Relaxed structures from a DFT study of these cases:
- C on O's site with added F near the interface of amorphous SiO2 on amorphous InGaZnO4 (model 2)
- C on O's site near the interface of amorphous SiO2 on amorphous InGaZnO4 (model 2)

They can include metastable forms and reference structures, such as a clean host or a free molecule. Learned potentials proposed many of the starting structures, and made any amorphous part.

A periodic cell (CGa20In20O149Si35Zn20, charge +4), relaxed in HSE06:
245
Lattice="11 0 0 0 11 0 0 0 26.7144" pbc="T T T"
O 3.578 8.997 0.031
Zn 8.765 1.328 0.078
O 4.561 3.164 0.069
O 1.251 6.936 0.164
In 10.712 9.133 0.235
O 6.758 1.439 0.297
Zn 10.785 3.398 0.581
O 7.059 3.944 0.704
O 6.601 6.872 0.744
O 6.495 9.475 0.705
Ga 2.559 10.351 0.774
O 9.381 10.645 0.834
Zn 5.642 0.162 1.186
Zn 2.865 7.615 1.198
O 3.778 0.451 1.489
Zn 2.798 2.143 1.626
Zn 0.125 6.047 1.592
O 9.424 2.471 1.677
O 3.896 6.144 1.73
O 1.33 9.25 1.661
O 9.149 5.54 1.906
O 1.002 4.271 1.962
O 9.682 8.147 1.955
Zn 10.252 0.734 2.248
In 8.062 9.572 2.15
O 1.095 1.344 2.485
In 5.677 6.606 2.605
In 8.131 3.694 2.787
O 3.419 3.173 3.109
In 2.821 5.151 3.135
Ga 8.849 6.924 3.123
O 3.456 8.703 3.131
O 6.259 10.599 3.201
O 1.141 6.759 3.267
O 7.247 7.924 3.348
Ga 1.587 8.584 3.434
O 8.937 10.894 3.512
O 6.751 2.305 3.553
In 0.491 3.103 3.645
O 6.827 5.18 3.575
Ga 4.621 9.963 3.777
Zn 4.907 2.399 3.971
Zn 1.891 0.587 4.145
O 9.691 3.802 4.289
O 3.821 0.519 4.419
Ga 7.409 0.815 4.37
O 4.456 6.183 4.509
O 0.949 9.848 4.596
O 9.466 6.807 4.865
O 1.874 4.549 5.01
O 0.66 1.72 5.178
Zn 10.095 10.83 5.175
Ga 6.053 5.17 5.267
In 0.459 6.166 5.294
Zn 6.997 8.518 5.257
O 5.003 9.023 5.4
O 8.777 1.232 5.606
Ga 3.817 7.551 5.631
O 1.93 7.702 5.688
O 4.965 3.678 5.776
O 6.273 0.859 6.09
O 6.749 6.755 6.136
O 8.487 9.439 6.122
Ga 3.125 3.747 6.172
In 9.429 3.08 6.285
O 7.602 4.357 6.28
Ga 8.567 5.995 6.377
In 4.337 0.284 6.48
Ga 1.269 9.359 6.539
O 2.902 1.95 6.658
O 10.291 5.183 6.743
O 0.12 10.803 6.9
Ga 1.032 1.413 7.06
Zn 6.452 2.842 7.125
Zn 7.937 0.258 7.185
O 2.924 9.912 7.215
O 4.052 6.814 7.322
Ga 9.293 8.734 7.615
O 10.97 2.789 7.753
O 0.117 8.425 7.814
O 8.143 2.101 7.935
O 2.845 4.277 7.927
Zn 5.866 7.276 7.864
O 8.657 7.004 8.029
Zn 0.382 4.597 8.324
Ga 2.95 6.047 8.526
O 4.611 0.761 8.641
Zn 3.229 2.309 8.673
O 8.453 9.943 8.76
O 1.679 1.131 8.915
O 1.185 6.252 8.886
O 5.605 8.917 8.867
O 6.184 3.182 9.126
O 6.333 5.945 9.211
In 3.752 9.895 9.157
Ga 0.884 7.971 9.494
Ga 8.233 2.729 9.648
Ga 8.132 6.062 9.551
O 2.796 8.105 9.754
Ga 0.485 2.057 9.924
O 8.94 4.457 9.999
Zn 9.742 10.752 9.954
Ga 5.42 4.581 10.086
O 9.728 1.644 10.169
O 0.913 3.845 10.297
In 7.045 9.117 10.299
In 5.477 1.512 10.388
O 3.983 3.05 10.432
O 3.648 5.636 10.369
O 0.215 9.468 10.513
O 8.231 7.312 10.943
Ga 2.593 4.071 11.07
Ga 3.864 7.355 11.158
O 3.465 10.601 11.185
O 7.345 2.22 11.262
O 0.209 7.069 11.397
O 6.104 10.764 11.378
Zn 10.178 4.351 11.534
O 8.618 10.017 11.5
O 0.98 1.474 11.659
O 5.589 7.95 11.692
O 6.038 4.893 11.78
In 1.543 10.536 11.841
C 0.104 5.989 12.131
In 9.837 8.533 12.147
In 7.715 0.608 12.569
In 7.05 6.495 12.605
O 3.13 8.213 12.598
In 4.69 9.704 12.678
O 2.367 3.927 12.83
Zn 6.705 3.494 12.87
O 0.661 6.023 13.248
O 0.545 9.226 13.363
In 0.943 2.401 13.507
O 10.137 3.446 13.479
O 6.184 1.82 13.563
O 8.818 7.518 13.641
O 7.959 4.779 13.697
Zn 1.69 7.623 13.657
O 9.168 0.358 13.946
O 1.464 0.449 14.075
O 4.563 5.851 14.16
O 5.44 10.511 14.34
Si 9.093 4.034 14.621
In 2.746 4.98 14.568
O 6.607 7.294 14.656
Si 5.473 1.046 14.816
Si 0.919 10.114 14.757
O 3.967 1.617 15.022
Si 8.122 7.838 15.082
O 1.805 3.196 15.252
Si 5.197 6.764 15.314
O 8.084 9.405 15.332
O 8.31 2.851 15.4
O 2.084 6.777 15.419
Si 9.149 10.621 15.373
O 2.111 9.343 15.513
O 4.343 8.084 15.654
O 10.639 10.069 15.692
O 9.797 4.921 15.8
Si 3.077 2.513 16.007
O 6.324 1.342 16.159
Si 2.812 8.039 16.182
O 3.941 3.894 16.272
O 8.619 7.096 16.39
O 8.793 0.559 16.602
Si 7.824 1.829 16.567
O 5.437 5.954 16.683
Si 9.288 5.796 17.1
O 2.609 1.747 17.292
Si 4.76 4.704 17.447
O 2.761 7.963 17.751
O 7.983 2.425 18.041
O 8.181 5.026 17.975
O 5.874 3.79 18.092
O 10.425 6.295 18.123
O 0.477 0.774 18.414
O 3.669 5.096 18.537
Si 7.394 3.788 18.647
Si 1.764 1.746 18.661
O 1.274 3.211 19.12
Si 2.607 8.036 19.363
O 9.815 9.742 19.368
Si 10.713 0.071 19.659
O 2.805 1.154 19.739
Si 10.816 6.602 19.686
O 1.111 7.557 19.687
O 3 9.519 19.8
Si 3.769 5.476 20.123
O 7.397 3.8 20.248
O 3.61 7.07 20.163
O 9.732 1.129 20.403
O 0.088 5.173 20.412
Si 1.186 3.99 20.547
O 9.697 7.431 20.524
Si 2.507 10.819 20.6
O 5.196 5.109 20.7
Si 9.248 8.974 20.715
O 0.907 10.716 20.717
O 2.608 4.678 20.892
O 7.661 9.006 21.08
Si 6.445 4.412 21.413
O 0.892 2.878 21.692
Si 9.286 0.598 21.87
O 9.771 9.999 21.927
O 7.68 0.505 22.039
O 3.21 10.979 22.019
O 7.251 5.55 22.195
O 5.574 9.874 22.346
Si 7.173 9.97 22.314
O 5.89 3.246 22.385
O 9.952 1.579 22.961
Si 0.392 2.308 23.11
Si 4.39 10.697 23.052
O 9.455 4.911 23.447
O 8.805 7.362 23.429
Si 8.145 5.878 23.481
O 5.005 1.06 23.652
Si 5.322 2.634 23.744
O 7.766 9.653 23.812
O 1.295 1.245 23.971
O 3.905 3.316 24.226
O 0.451 3.533 24.162
O 3.768 9.812 24.259
O 0.712 6.07 24.433
Si 10.634 4.861 24.513
Si 8.811 8.597 24.462
O 7.334 5.651 24.832
O 6.388 2.918 24.942
O 2.993 7.304 24.874
O 10.251 9.056 24.988
Si 3.954 8.554 25.217
O 5.5 8.105 25.302
Si 1.893 6.299 25.493
Si 1.062 1.281 25.575
Si 3.337 3.473 25.715
O 2.618 4.895 25.911
O 8.112 8.092 25.887
O 10.636 1.832 26.095
O 10.093 4.824 26.073
O 2.244 2.319 26.239
O 1.325 10.834 26.251
Si 6.188 2.9 26.549
Si 6.599 8.167 26.471
In 8.132 5.562 26.667

A periodic cell (CGa20In20O149Si35Zn20, charge +4), relaxed in HSE06:
245
Lattice="11 0 0 0 11 0 0 0 26.7144" pbc="T T T"
O 3.596 8.992 0.032
Zn 8.775 1.345 0.062
O 4.572 3.174 0.052
O 1.264 6.932 0.139
In 10.704 9.159 0.239
O 6.769 1.458 0.305
Zn 10.803 3.413 0.543
O 7.068 3.969 0.692
O 6.619 6.887 0.746
O 6.526 9.496 0.707
Ga 2.574 10.35 0.761
O 9.385 10.676 0.85
Zn 5.651 0.168 1.177
Zn 2.87 7.606 1.177
O 3.789 0.463 1.462
Zn 2.813 2.153 1.595
O 9.437 2.498 1.639
Zn 0.146 6.045 1.568
O 1.342 9.252 1.646
O 3.921 6.149 1.711
O 1.029 4.274 1.923
O 9.172 5.575 1.873
O 9.68 8.198 1.962
Zn 10.263 0.773 2.242
In 8.074 9.626 2.192
O 1.115 1.361 2.47
In 5.688 6.64 2.605
In 8.134 3.712 2.74
O 3.438 3.169 3.087
In 2.847 5.149 3.103
Ga 8.859 6.949 3.101
O 3.495 8.723 3.089
O 1.165 6.77 3.229
O 6.281 10.626 3.203
O 7.258 7.949 3.347
Ga 1.634 8.592 3.415
O 6.781 2.333 3.573
In 0.519 3.12 3.619
O 6.855 5.201 3.553
O 8.963 10.972 3.553
Ga 4.649 9.97 3.779
Zn 4.929 2.405 3.956
Zn 1.922 0.625 4.133
O 9.707 3.828 4.223
O 3.845 0.53 4.412
Ga 7.417 0.847 4.422
O 4.484 6.187 4.494
O 1.002 9.875 4.566
O 9.484 6.831 4.843
O 1.871 4.54 4.953
O 0.639 1.72 5.167
Ga 6.074 5.164 5.238
Zn 10.165 10.993 5.182
In 0.483 6.189 5.251
Zn 7.006 8.534 5.259
O 5.026 9.007 5.384
Ga 3.853 7.539 5.637
O 1.976 7.705 5.627
O 8.764 1.278 5.708
O 4.949 3.699 5.746
O 6.28 0.864 6.076
Ga 3.107 3.73 6.133
O 6.792 6.745 6.109
O 8.449 9.482 6.135
In 9.439 3.15 6.203
O 7.625 4.355 6.287
Ga 8.601 6.015 6.364
In 4.335 0.322 6.482
Ga 1.327 9.4 6.451
O 2.886 1.952 6.666
O 10.332 5.207 6.703
O 0.168 10.817 6.901
Ga 1.013 1.454 7.125
Zn 7.904 0.298 7.243
Zn 6.398 2.91 7.189
O 2.973 9.864 7.186
O 4.075 6.778 7.329
Ga 9.337 8.764 7.552
O 10.85 2.783 7.705
O 0.174 8.415 7.673
Zn 5.926 7.191 7.843
O 2.653 4.276 7.852
O 8.764 7.024 8.023
O 7.945 2.106 8.132
Zn 0.459 4.508 8.265
Ga 2.966 5.982 8.524
O 4.676 0.662 8.595
Zn 3.337 2.382 8.704
O 5.738 8.825 8.834
O 8.573 9.95 8.771
O 1.712 1.188 8.931
O 5.451 3.206 8.908
O 1.174 6.191 8.932
O 6.56 5.829 9.071
In 3.896 9.792 9.094
Ga 0.962 7.956 9.28
Ga 8.298 6.041 9.543
Ga 8.555 2.635 9.725
O 2.812 8.086 9.741
Ga 5.481 4.675 9.977
Zn 9.858 10.63 10.033
O 9.079 4.437 10.071
Ga 0.729 1.911 10.245
O 3.801 5.56 10.225
In 7.161 9.107 10.243
O 9.922 1.521 10.277
In 5.382 1.513 10.38
O 0.905 3.746 10.491
O 0.225 9.101 10.585
O 3.692 2.749 10.694
O 8.242 7.282 10.954
O 3.579 10.613 11.046
O 7.345 2.224 11.125
Ga 2.615 4.113 11.219
Ga 3.651 7.275 11.279
O 6.192 10.73 11.298
O 8.704 9.946 11.526
Zn 10.356 4.382 11.59
O 6.054 4.87 11.699
O 1.962 6.143 11.65
O 5.438 7.841 11.734
In 1.718 10.181 11.797
O 1.057 1.128 11.899
O 10.801 6.326 11.982
In 9.835 8.38 12.228
C 1.003 6.576 12.355
In 7.728 0.594 12.489
In 6.966 6.495 12.594
O 2.999 8.519 12.609
In 4.769 9.722 12.59
Zn 6.744 3.479 12.768
O 2.198 3.898 12.976
O 6.152 1.826 13.435
O 0.469 9.366 13.403
O 10.219 3.604 13.455
In 0.911 2.298 13.64
O 7.935 4.783 13.651
O 8.675 7.551 13.697
Zn 1.654 7.718 13.826
O 9.026 0.325 13.99
O 4.394 5.903 14.123
O 5.399 10.556 14.288
Si 9.098 4.108 14.587
O 1.149 0.596 14.706
Si 5.445 1.098 14.726
In 2.673 4.931 14.689
O 6.475 7.265 14.653
Si 0.693 10.115 14.911
O 3.929 1.653 14.955
Si 7.951 7.868 15.122
Si 5.05 6.787 15.293
O 8.415 2.864 15.354
O 1.737 3.183 15.403
O 7.788 9.429 15.37
Si 8.952 10.552 15.397
O 1.974 6.732 15.511
O 4.195 8.107 15.641
O 1.891 9.261 15.602
O 10.343 9.774 15.695
O 9.756 5.045 15.752
O 6.322 1.456 16.042
Si 3.051 2.463 16.033
O 3.93 3.854 16.289
Si 2.697 8.019 16.262
O 8.495 7.153 16.427
Si 7.828 1.872 16.508
O 8.723 0.551 16.611
O 5.303 5.976 16.658
Si 9.246 5.873 17.088
O 2.713 1.669 17.342
Si 4.712 4.704 17.454
O 2.751 7.946 17.825
O 7.967 2.472 17.982
O 8.179 5.059 17.968
O 5.867 3.844 18.091
O 10.4 6.366 18.096
O 0.515 0.717 18.418
Si 7.39 3.819 18.628
O 3.628 5.078 18.557
Si 1.8 1.696 18.669
O 1.292 3.167 19.093
Si 2.596 8.013 19.438
O 9.829 9.71 19.376
Si 10.724 0.041 19.665
Si 10.793 6.594 19.676
O 1.096 7.537 19.739
O 2.812 1.129 19.786
O 2.999 9.489 19.88
Si 3.745 5.44 20.147
O 7.406 3.81 20.228
O 3.598 7.035 20.218
O 0.059 5.134 20.338
O 9.731 1.104 20.386
Si 1.162 3.957 20.512
O 9.674 7.403 20.533
O 5.173 5.059 20.712
Si 9.238 8.953 20.72
O 0.9 10.701 20.75
Si 2.501 10.804 20.652
O 2.571 4.649 20.901
O 7.649 8.993 21.076
Si 6.457 4.406 21.405
O 0.85 2.853 21.658
Si 9.276 0.585 21.857
O 9.755 9.984 21.928
O 7.669 0.496 22.017
O 3.198 10.987 22.069
O 7.25 5.564 22.172
O 5.565 9.868 22.34
Si 7.165 9.963 22.307
O 5.942 3.228 22.383
O 9.934 1.567 22.951
Si 0.374 2.299 23.09
Si 4.403 10.7 23.07
O 9.467 4.932 23.409
O 8.812 7.377 23.417
Si 8.152 5.892 23.457
O 5.04 1.057 23.66
Si 5.356 2.631 23.74
O 7.757 9.657 23.808
O 1.287 1.242 23.948
O 0.447 3.536 24.127
O 3.935 3.317 24.205
O 3.79 9.823 24.284
O 0.731 6.073 24.402
Si 10.643 4.872 24.479
Si 8.815 8.61 24.455
O 7.345 5.653 24.808
O 6.414 2.924 24.94
O 3.014 7.307 24.862
O 10.248 9.083 24.986
Si 3.976 8.552 25.221
O 5.523 8.111 25.308
Si 1.907 6.301 25.468
Si 1.072 1.28 25.554
Si 3.354 3.476 25.688
O 2.631 4.895 25.878
O 8.128 8.09 25.881
O 10.1 4.834 26.038
O 10.649 1.836 26.073
O 2.26 2.32 26.206
O 1.337 10.838 26.239
Si 6.2 2.914 26.544
Si 6.62 8.185 26.479
In 8.145 5.586 26.643

A periodic cell (CGa20In20O149Si35Zn20, charge +3, net moment 1 μB), relaxed in HSE06:
245
Lattice="11 0 0 0 11 0 0 0 26.7144" pbc="T T T"
In 8.273 5.632 0.018
O 1.31 6.973 0.015
In 10.969 9.093 0.027
O 6.888 1.356 0.143
O 3.549 9.118 0.12
Zn 8.899 1.1 0.179
Zn 10.59 3.405 0.547
O 7.159 3.875 0.544
O 6.742 6.877 0.714
Zn 5.782 0.038 0.905
O 6.783 9.422 0.912
O 9.704 10.54 0.954
Ga 2.501 10.57 1.068
Zn 2.74 7.658 1.214
O 9.868 7.819 1.292
Zn 2.253 2.672 1.649
Zn 0.008 6.275 1.631
O 9.398 2.37 1.739
O 3.979 6.33 1.736
O 4.153 0.071 1.815
O 1.462 9.179 1.759
O 0.83 4.169 1.91
O 9.04 5.358 2.03
O 1.539 0.926 2.07
In 8.558 9.169 2.197
Zn 10.488 0.777 2.371
In 7.87 3.521 2.611
In 5.767 6.726 2.568
O 3.311 3.406 3.033
O 1.373 6.786 2.976
In 2.875 5.383 3.256
O 6.504 2.124 3.354
O 7.446 7.747 3.413
O 8.871 10.837 3.448
Ga 4.433 10.341 3.508
Ga 1.489 8.551 3.577
O 6.775 5.185 3.664
Ga 8.578 6.122 3.73
In 0.097 3.673 3.785
O 3.394 8.845 3.785
O 6.215 10.271 3.863
Zn 4.7 2.492 4.017
Zn 1.817 0.776 4.084
Ga 7.347 0.711 4.185
O 0.139 1.702 4.258
O 9.19 4.133 4.373
O 4.421 6.394 4.427
O 3.714 0.723 4.508
O 0.749 10.008 4.495
O 9.821 6.965 4.717
Zn 9.961 0.207 5.087
Zn 6.782 8.729 5.122
O 1.457 4.701 5.155
Ga 5.707 5.277 5.316
O 8.428 1.421 5.545
Ga 3.617 7.814 5.478
O 4.497 3.796 5.583
O 1.678 7.824 5.568
In 0.152 6.347 6.104
O 4.894 9.107 6.095
O 8.159 9.703 6.102
Ga 2.73 3.734 6.186
O 6.533 6.869 6.195
In 8.922 3.3 6.344
Ga 0.931 9.504 6.321
O 6.985 4.342 6.407
O 5.93 1.135 6.498
O 2.402 1.929 6.514
In 4.155 0.196 6.552
O 10.855 0.022 6.847
O 3.837 6.695 7.025
O 2.473 10.102 7.123
Zn 7.654 0.467 7.171
O 9.462 5.296 7.173
Ga 0.794 1.508 7.336
Zn 6.033 2.886 7.298
Ga 7.68 5.909 7.295
O 10.733 2.973 7.46
O 10.769 8.418 7.46
Ga 8.966 8.928 7.492
Zn 5.346 7.828 7.573
O 2.678 4.218 7.967
O 7.957 2.34 8.119
O 0.885 6.127 8.255
O 8.231 7.487 8.345
Ga 2.809 6.054 8.37
Zn 10.799 4.524 8.601
O 8.236 10.205 8.745
O 4.161 0.711 8.816
Zn 3.16 2.589 8.882
O 7.017 5.465 9.05
O 1.5 1.243 9.113
O 5.285 3.265 9.058
In 2.624 10.297 9.133
Ga 0.497 7.824 9.163
O 2.402 7.99 9.242
O 5.244 8.463 9.366
Ga 8.532 2.75 9.769
Ga 8.551 6.303 9.819
Ga 5.514 4.876 9.926
O 3.972 5.928 9.915
Zn 9.708 10.666 9.926
O 0.424 9.677 9.966
O 9.3 4.494 10.136
In 6.956 9.206 10.161
O 9.827 1.541 10.335
In 5.243 1.629 10.396
O 10.206 7.192 10.396
Ga 3.858 7.761 10.541
Ga 0.609 1.849 10.598
O 3.471 2.782 10.891
O 0.769 3.629 10.901
O 7.281 2.242 11.1
O 3.25 9.726 11.08
O 7.713 7.343 11.151
O 5.893 10.825 11.338
O 8.578 9.9 11.474
Ga 2.446 4.139 11.617
O 5.995 4.893 11.75
O 2.204 7.202 11.834
In 1.342 9.804 11.812
Zn 10.299 4.515 11.898
C 1.691 6.069 12.01
O 1.056 0.869 12.104
O 4.95 7.965 12.135
In 9.485 8.12 12.183
In 7.564 0.525 12.461
O 0.531 5.963 12.546
Zn 7.054 3.558 12.629
In 6.481 6.689 12.679
In 4.467 9.845 12.811
O 8.748 4.451 13.298
O 0.144 8.911 13.267
O 2.397 3.571 13.422
O 6.323 2.044 13.603
O 9.076 0.598 13.803
O 8.229 7.526 13.794
O 2.442 10.038 13.755
In 1.294 1.78 13.902
O 5.784 10.627 14.14
O 10.79 3.225 14.152
In 3.923 4.896 14.153
O 5.728 6.114 14.529
Si 1.102 9.479 14.494
Si 9.424 3.896 14.683
Si 5.745 1.108 14.799
O 0.296 10.831 15.013
Si 9.617 10.899 15.119
O 4.2 1.488 15.192
Zn 1.114 4.442 15.217
Si 8.205 8.061 15.343
O 9.071 9.408 15.368
O 8.346 3.072 15.524
O 2.36 5.904 15.455
O 4.031 7.905 15.485
O 1.393 8.385 15.608
O 1.865 2.62 15.737
O 10.122 4.945 15.815
Si 5.454 7.164 15.756
O 6.646 8.239 15.781
O 6.665 1.199 16.127
Si 2.588 7.394 16.09
Si 3.384 2.411 16.24
O 4.196 3.872 16.221
O 9.298 0.779 16.423
O 8.822 7.044 16.41
Si 8.09 1.834 16.563
O 5.31 6.193 17.033
Si 9.52 5.803 17.134
Si 4.866 4.714 17.504
O 3.267 1.823 17.7
O 2.691 7.499 17.67
O 6.119 3.872 17.974
O 8.481 4.935 17.977
O 8.135 2.341 18.078
O 10.69 6.278 18.117
O 0.836 0.738 18.387
Si 7.59 3.754 18.632
O 3.74 4.8 18.622
Si 2.096 1.707 18.822
O 1.494 3.148 19.227
Si 2.711 7.892 19.241
O 9.921 9.747 19.209
Si 10.925 0.002 19.539
O 3.126 9.424 19.484
Si 10.968 6.572 19.718
O 1.255 7.522 19.803
O 2.947 1.042 20.014
O 3.769 6.989 20.036
Si 3.888 5.395 20.141
O 7.546 3.797 20.225
O 10.009 1.113 20.294
O 0.208 5.128 20.419
O 9.783 7.423 20.417
Si 2.625 10.552 20.545
Si 1.327 3.967 20.626
O 5.359 5.119 20.644
Si 9.345 8.98 20.571
O 1.029 10.428 20.579
O 7.756 9.018 20.916
O 2.727 4.697 21
Si 6.576 4.401 21.39
Si 9.419 0.591 21.723
O 7.8 0.519 21.781
O 1.008 2.877 21.765
O 9.868 9.988 21.78
O 3.22 10.435 22.004
O 7.356 5.51 22.217
Si 7.284 10 22.154
O 5.935 3.226 22.276
O 5.695 9.845 22.254
O 10.021 1.543 22.87
Si 4.465 10.569 22.995
Si 0.441 2.274 23.145
O 8.819 7.425 23.345
O 4.943 1.059 23.357
O 9.607 5.011 23.4
Si 8.255 5.912 23.489
Si 5.334 2.589 23.61
O 7.888 9.765 23.65
O 1.34 1.212 23.991
O 3.95 3.287 24.154
O 0.431 3.474 24.213
O 0.923 5.994 24.342
Si 8.883 8.688 24.351
O 3.96 9.883 24.352
Si 10.75 4.89 24.499
O 6.447 2.796 24.777
O 10.33 9.166 24.808
O 7.5 5.657 24.861
O 3.15 7.359 24.877
Si 2.057 6.31 25.444
Si 4.01 8.648 25.365
O 5.571 8.248 25.459
Si 1.143 1.253 25.608
Si 3.443 3.455 25.671
O 8.167 8.229 25.761
O 2.799 4.911 25.892
O 10.181 4.896 26.047
O 10.707 1.772 26.144
O 2.303 2.357 26.22
O 1.497 10.801 26.225
Si 6.3 2.82 26.388
Si 6.755 8.221 26.52
O 4.695 3.076 26.666

A periodic cell (CGa20In20O149Si35Zn20, charge +2), relaxed in HSE06:
245
Lattice="11 0 0 0 11 0 0 0 26.7144" pbc="T T T"
In 8.287 5.614 0.024
O 1.321 6.927 0.013
In 10.972 9.076 0.031
O 6.919 1.33 0.147
O 3.541 9.07 0.124
Zn 8.928 1.078 0.193
Zn 10.618 3.383 0.557
O 7.181 3.849 0.558
O 6.736 6.846 0.711
Zn 5.824 0.025 0.942
O 6.808 9.396 0.92
O 9.721 10.519 0.975
Ga 2.519 10.523 1.072
Zn 2.743 7.606 1.23
O 9.873 7.799 1.289
Zn 0.015 6.26 1.644
O 9.427 2.342 1.745
Zn 2.287 2.624 1.651
O 4.006 6.285 1.729
O 4.179 0.021 1.817
O 1.466 9.142 1.764
O 0.875 4.118 1.91
O 9.081 5.327 2.02
O 1.571 0.883 2.066
In 8.573 9.15 2.222
Zn 10.507 0.749 2.398
In 7.902 3.475 2.629
In 5.789 6.687 2.578
O 3.369 3.359 3.011
O 1.416 6.749 2.951
In 2.91 5.332 3.252
O 6.541 2.076 3.372
O 7.482 7.703 3.421
Ga 4.472 10.29 3.512
O 8.885 10.806 3.479
Ga 1.51 8.508 3.588
O 6.821 5.145 3.654
Ga 8.619 6.079 3.729
In 0.139 3.636 3.788
O 3.426 8.795 3.763
O 6.259 10.225 3.846
Zn 4.733 2.438 4.019
Zn 1.854 0.722 4.086
O 0.181 1.662 4.249
Ga 7.351 0.678 4.272
O 9.231 4.093 4.369
O 4.47 6.348 4.412
O 3.749 0.667 4.514
O 0.787 9.969 4.504
O 9.9 6.915 4.674
Zn 9.999 0.154 5.096
O 1.526 4.659 5.123
Zn 6.843 8.694 5.135
Ga 5.762 5.238 5.317
O 1.711 7.788 5.549
Ga 3.657 7.778 5.455
O 8.499 1.385 5.574
O 4.553 3.755 5.572
In 0.191 6.318 6.113
O 4.948 9.064 6.055
Ga 2.784 3.698 6.176
O 6.586 6.813 6.2
O 8.203 9.658 6.152
Ga 0.969 9.462 6.344
O 6.017 1.058 6.405
In 8.995 3.257 6.365
O 7.052 4.295 6.386
O 2.47 1.892 6.516
In 4.221 0.118 6.562
O 10.909 10.989 6.834
O 3.889 6.684 6.991
O 2.523 10.029 7.145
Zn 7.728 0.418 7.229
Zn 6.101 2.816 7.231
O 9.53 5.249 7.16
Ga 0.854 1.459 7.328
Ga 7.745 5.853 7.307
O 10.817 2.942 7.456
O 10.803 8.399 7.497
Zn 5.407 7.806 7.557
Ga 8.982 8.888 7.576
O 2.752 4.177 7.952
O 8.005 2.284 8.124
O 0.974 6.101 8.177
Ga 2.874 6.025 8.332
O 8.245 7.412 8.354
Zn 10.911 4.496 8.615
O 4.247 0.61 8.749
Zn 3.246 2.489 8.787
O 8.241 10.129 8.831
O 5.331 3.213 8.971
O 1.581 1.167 9.08
O 7.154 5.314 9.059
Ga 0.535 7.775 9.199
In 2.677 10.22 9.173
O 2.439 7.943 9.304
O 5.26 8.51 9.314
Ga 8.588 2.702 9.783
O 4.104 5.932 9.792
Ga 8.636 6.241 9.846
Ga 5.588 4.819 9.862
O 0.447 9.641 10.074
Zn 9.687 10.565 10.068
O 9.414 4.395 10.16
O 9.895 1.482 10.271
In 5.364 1.56 10.305
O 10.304 6.99 10.325
In 6.938 9.085 10.331
Ga 0.659 1.86 10.5
Ga 3.978 7.748 10.529
O 1.003 3.64 10.713
O 3.585 2.595 10.803
O 7.318 2.231 11.089
O 7.72 7.181 11.188
O 3.199 9.751 11.171
O 5.913 10.826 11.35
Ga 2.744 4.056 11.433
O 8.552 9.804 11.586
O 5.777 4.839 11.728
Zn 10.566 4.537 11.76
C 2.131 5.944 11.889
O 2.681 7.06 11.94
In 1.303 9.995 11.929
O 5.182 8.105 12.024
O 1.027 1.056 12.123
In 9.376 7.924 12.391
In 7.551 0.497 12.527
O 1.018 5.796 12.526
Zn 6.927 3.55 12.605
In 6.408 6.536 12.766
In 4.511 9.935 12.831
O 2.71 3.713 13.293
O 8.139 4.798 13.501
O 6.312 2.03 13.574
O 10.438 3.618 13.554
O 0.858 8.96 13.625
O 9.116 0.738 13.764
In 1.076 2.281 13.758
Zn 0.32 7.075 13.921
O 7.767 7.65 13.903
O 2.745 10.592 13.939
O 5.842 10.664 14.204
Si 9.228 4.178 14.538
O 5.1 6.259 14.503
In 3.236 5.187 14.554
Si 1.472 10.005 14.724
Si 5.764 1.167 14.83
O 0.29 0.115 14.936
Si 9.628 10.995 15.072
O 8.964 9.523 15.212
O 4.277 1.641 15.261
O 1.921 6.654 15.263
O 8.514 3.058 15.438
Si 8.036 8.205 15.395
O 1.77 2.662 15.571
O 9.907 5.188 15.655
Si 5.265 7.253 15.831
O 3.973 8.213 15.752
O 6.519 8.23 15.991
O 6.72 1.296 16.125
O 1.619 9.192 16.103
Si 3.229 2.459 16.15
O 3.892 4.035 16.258
Si 2.484 7.844 16.271
O 9.293 0.771 16.443
Si 8.163 1.911 16.516
O 8.852 7.323 16.46
Si 9.407 5.933 17.042
O 5.141 6.219 17.063
Si 4.724 4.74 17.534
O 3.089 1.873 17.614
O 6.001 3.855 17.848
O 8.264 5.114 17.832
O 2.558 7.428 17.796
O 8.17 2.497 18.012
O 10.569 6.251 18.117
O 0.719 0.738 18.403
Si 7.488 3.866 18.508
O 3.708 4.779 18.748
Si 1.985 1.718 18.78
O 1.392 3.145 19.236
O 9.873 9.722 19.242
Si 2.575 7.862 19.362
Si 10.836 0.008 19.569
O 3.006 9.393 19.572
Si 10.831 6.528 19.712
O 2.895 1.041 19.929
O 1.109 7.492 19.889
O 7.406 3.917 20.105
O 3.633 6.971 20.165
O 9.885 1.088 20.327
Si 3.781 5.378 20.262
O 0.073 5.089 20.426
O 9.643 7.382 20.412
Si 1.202 3.939 20.637
Si 9.263 8.948 20.579
O 0.953 10.507 20.64
Si 2.55 10.599 20.562
O 5.22 5.132 20.857
O 7.673 9.004 20.922
O 2.586 4.67 21.064
Si 6.534 4.399 21.39
O 7.724 0.485 21.846
Si 9.342 0.548 21.765
O 0.894 2.82 21.755
O 9.789 9.943 21.804
O 3.181 10.557 22.013
O 7.373 5.467 22.217
Si 7.213 9.958 22.181
O 6.007 3.15 22.264
O 5.623 9.799 22.269
O 9.965 1.479 22.921
Si 4.423 10.566 23.014
Si 0.389 2.219 23.156
O 8.829 7.389 23.349
O 4.979 1.018 23.427
O 9.623 4.981 23.398
Si 8.266 5.874 23.488
Si 5.388 2.556 23.613
O 7.823 9.696 23.672
O 1.316 1.164 23.984
O 4.004 3.272 24.142
O 0.421 3.425 24.218
O 0.944 5.944 24.342
O 3.893 9.836 24.34
Si 8.866 8.653 24.356
Si 10.761 4.851 24.503
O 6.495 2.78 24.782
O 10.302 9.165 24.814
O 7.515 5.617 24.862
O 3.175 7.305 24.885
Si 2.074 6.261 25.45
Si 4.004 8.615 25.367
O 5.578 8.262 25.461
Si 1.159 1.213 25.605
Si 3.474 3.412 25.657
O 8.17 8.172 25.767
O 2.816 4.86 25.889
O 10.191 4.863 26.048
O 10.734 1.744 26.159
O 2.34 2.304 26.191
O 1.507 10.761 26.224
Si 6.332 2.795 26.393
Si 6.758 8.198 26.528
O 4.723 3.036 26.657
